Relaxed crystal structures

Dy6HgSi2 (Immm), relaxed in r2SCAN+rVV10:
{"group": "Immm", "cell": {"a": 9.507, "b": 9.51, "c": 10.115}, "sites": [["Dy", "8l", 0, 0.1989, 0.2477], ["Dy", "8m", 0.2954, 0, 0.3236], ["Dy", "8n", 0.2708, 0.1796, 0], ["Hg", "2a", 0, 0, 0], ["Hg", "2c", 0.5, 0.5, 0], ["Si", "4g", 0, 0.3616, 0], ["Si", "4j", 0.5, 0, 0.1175]]}

CsIr2Si2 (I4/mmm), relaxed in r2SCAN+rVV10:
{"group": "I4/mmm", "cell": {"a": 4.078, "c": 14.223}, "sites": [["Cs", "2a", 0, 0, 0], ["Ir", "4d", 0, 0.5, 0.25], ["Si", "4e", 0, 0, 0.3319]]}

Hf2Si3Te (Cmcm), relaxed in r2SCAN+rVV10:
{"group": "Cmcm", "cell": {"a": 3.643, "b": 34.692, "c": 3.637}, "sites": [["Hf", "4c", 0, 0.456, 0.25], ["Hf", "4c", 0, 0.165, 0.25], ["Si", "4c", 0, 0.0225, 0.25], ["Si", "4c", 0, 0.6053, 0.25], ["Si", "4c", 0, 0.8949, 0.25], ["Te", "4c", 0, 0.2948, 0.25]]}

KHf4Si6Te2 (Cmmm), relaxed in r2SCAN+rVV10:
{"group": "Cmmm", "cell": {"a": 3.652, "b": 38.453, "c": 3.663}, "sites": [["K", "2a", 0, 0, 0], ["Te", "4j", 0, 0.4355, 0.5], ["Hf", "4i", 0, 0.1029, 0], ["Hf", "4j", 0, 0.2895, 0.5], ["Si", "4j", 0, 0.1554, 0.5], ["Si", "4i", 0, 0.3444, 0], ["Si", "4i", 0, 0.2298, 0]]}

CsHf4Si6Te2 (Cmmm), relaxed in r2SCAN+rVV10:
{"group": "Cmmm", "cell": {"a": 3.662, "b": 39.646, "c": 3.677}, "sites": [["Cs", "2a", 0, 0, 0], ["Te", "4j", 0, 0.4292, 0.5], ["Hf", "4i", 0, 0.1076, 0], ["Hf", "4j", 0, 0.2881, 0.5], ["Si", "4j", 0, 0.1585, 0.5], ["Si", "4i", 0, 0.3414, 0], ["Si", "4i", 0, 0.2305, 0]]}

CsHf6Si10Te2 (P-4m2), relaxed in r2SCAN+rVV10:
{"group": "P-4m2", "cell": {"a": 3.662, "c": 27.079}, "sites": [["Cs", "1d", 0, 0, 0.5], ["Te", "2f", 0.5, 0.5, 0.3964], ["Hf", "2e", 0, 0, 0.3424], ["Hf", "2f", 0.5, 0.5, 0.1899], ["Hf", "2g", 0, 0.5, 0.0773], ["Si", "1a", 0, 0, 0], ["Si", "1b", 0.5, 0.5, 0], ["Si", "2g", 0, 0.5, 0.8945], ["Si", "2e", 0, 0, 0.1627], ["Si", "2g", 0, 0.5, 0.2678], ["Si", "2g", 0, 0.5, 0.7323]]}

CsHf6Si10Te2 (P-4m2), relaxed in r2SCAN:
{"group": "P-4m2", "cell": {"a": 3.671, "c": 27.23}, "sites": [["Cs", "1d", 0, 0, 0.5], ["Te", "2f", 0.5, 0.5, 0.3953], ["Hf", "2e", 0, 0, 0.3414], ["Hf", "2f", 0.5, 0.5, 0.1895], ["Hf", "2g", 0, 0.5, 0.077], ["Si", "1a", 0, 0, 0], ["Si", "1b", 0.5, 0.5, 0], ["Si", "2g", 0, 0.5, 0.8947], ["Si", "2e", 0, 0, 0.1622], ["Si", "2g", 0, 0.5, 0.2672], ["Si", "2g", 0, 0.5, 0.733]]}

CsHf4Ti2Si10Te2 (P-4m2), relaxed in r2SCAN+rVV10:
{"group": "P-4m2", "cell": {"a": 3.628, "c": 26.61}, "sites": [["Cs", "1d", 0, 0, 0.5], ["Te", "2f", 0.5, 0.5, 0.3942], ["Hf", "2e", 0, 0, 0.3386], ["Hf", "2f", 0.5, 0.5, 0.1825], ["Ti", "2g", 0, 0.5, 0.0738], ["Si", "1a", 0, 0, 0], ["Si", "1b", 0.5, 0.5, 0], ["Si", "2g", 0, 0.5, 0.9052], ["Si", "2e", 0, 0, 0.1535], ["Si", "2g", 0, 0.5, 0.2623], ["Si", "2g", 0, 0.5, 0.738]]}

Zr2Ge2SiTe (Cmcm), relaxed in r2SCAN+rVV10:
{"group": "Cmcm", "cell": {"a": 3.752, "b": 34.503, "c": 3.732}, "sites": [["Zr", "4c", 0, 0.4554, 0.25], ["Zr", "4c", 0, 0.1709, 0.25], ["Si", "4c", 0, 0.0221, 0.25], ["Ge", "4c", 0, 0.6087, 0.25], ["Ge", "4c", 0, 0.8916, 0.25], ["Te", "4c", 0, 0.2913, 0.25]]}

CsHf4Ti2Si10Te2 (Pmm2), relaxed in r2SCAN+rVV10:
{"group": "Pmm2", "cell": {"a": 3.634, "b": 3.62, "c": 26.597}, "sites": [["Si", "1a", 0, 0, -0.0002], ["Si", "1d", 0.5, 0.5, 0], ["Ti", "1b", 0, 0.5, 0.0737], ["Si", "1c", 0.5, 0, 0.0957], ["Si", "1a", 0, 0, 0.1549], ["Ti", "1d", 0.5, 0.5, 0.1756], ["Si", "1b", 0, 0.5, 0.2503], ["Si", "1c", 0.5, 0, 0.2505], ["Hf", "1a", 0, 0, 0.3269], ["Te", "1d", 0.5, 0.5, 0.3827], ["Cs", "1a", 0, 0, 0.4883], ["Te", "1d", 0.5, 0.5, 0.5941], ["Hf", "1a", 0, 0, 0.6495], ["Si", "1b", 0, 0.5, 0.7261], ["Si", "1c", 0.5, 0, 0.7258], ["Hf", "1d", 0.5, 0.5, 0.8057], ["Si", "1a", 0, 0, 0.8339], ["Si", "1b", 0, 0.5, 0.8923], ["Hf", "1c", 0.5, 0, 0.9208]]}

CsHf4Ti2Si10Te2 (Amm2), relaxed in r2SCAN+rVV10:
{"group": "Amm2", "cell": {"a": 7.246, "b": 3.629, "c": 53.93}, "sites": [["Cs", "2a", 0, 0, 0.2448], ["Cs", "2b", 0.5, 0, 0.7552], ["Te", "4c", 0.2499, 0, 0.6944], ["Te", "4c", 0.2501, 0, 0.3055], ["Hf", "2a", 0, 0, 0.167], ["Hf", "2b", 0.5, 0, 0.1674], ["Hf", "2a", 0, 0, 0.8325], ["Hf", "2b", 0.5, 0, 0.8329], ["Hf", "4c", 0.2501, 0, 0.5901], ["Hf", "4c", 0.2498, 0, 0.4098], ["Ti", "2a", 0, 0, 0.5365], ["Ti", "2b", 0.5, 0, 0.5365], ["Ti", "4c", 0.25, 0, 0.9636], ["Si", "2a", 0, 0, 0], ["Si", "2b", 0.5, 0, 0], ["Si", "4c", 0.25, 0, 0.5], ["Si", "4c", 0.25, 0, 0.0468], ["Si", "2a", 0, 0, 0.4531], ["Si", "2b", 0.5, 0, 0.4531], ["Si", "2a", 0, 0, 0.0758], ["Si", "2b", 0.5, 0, 0.0758], ["Si", "2a", 0, 0, 0.9242], ["Si", "2b", 0.5, 0, 0.9242], ["Si", "2a", 0, 0, 0.6294], ["Si", "2b", 0.5, 0, 0.6296], ["Si", "2a", 0, 0, 0.3705], ["Si", "2b", 0.5, 0, 0.3707], ["Si", "4c", 0.2501, 0, 0.1293], ["Si", "4c", 0.2499, 0, 0.8705]]}
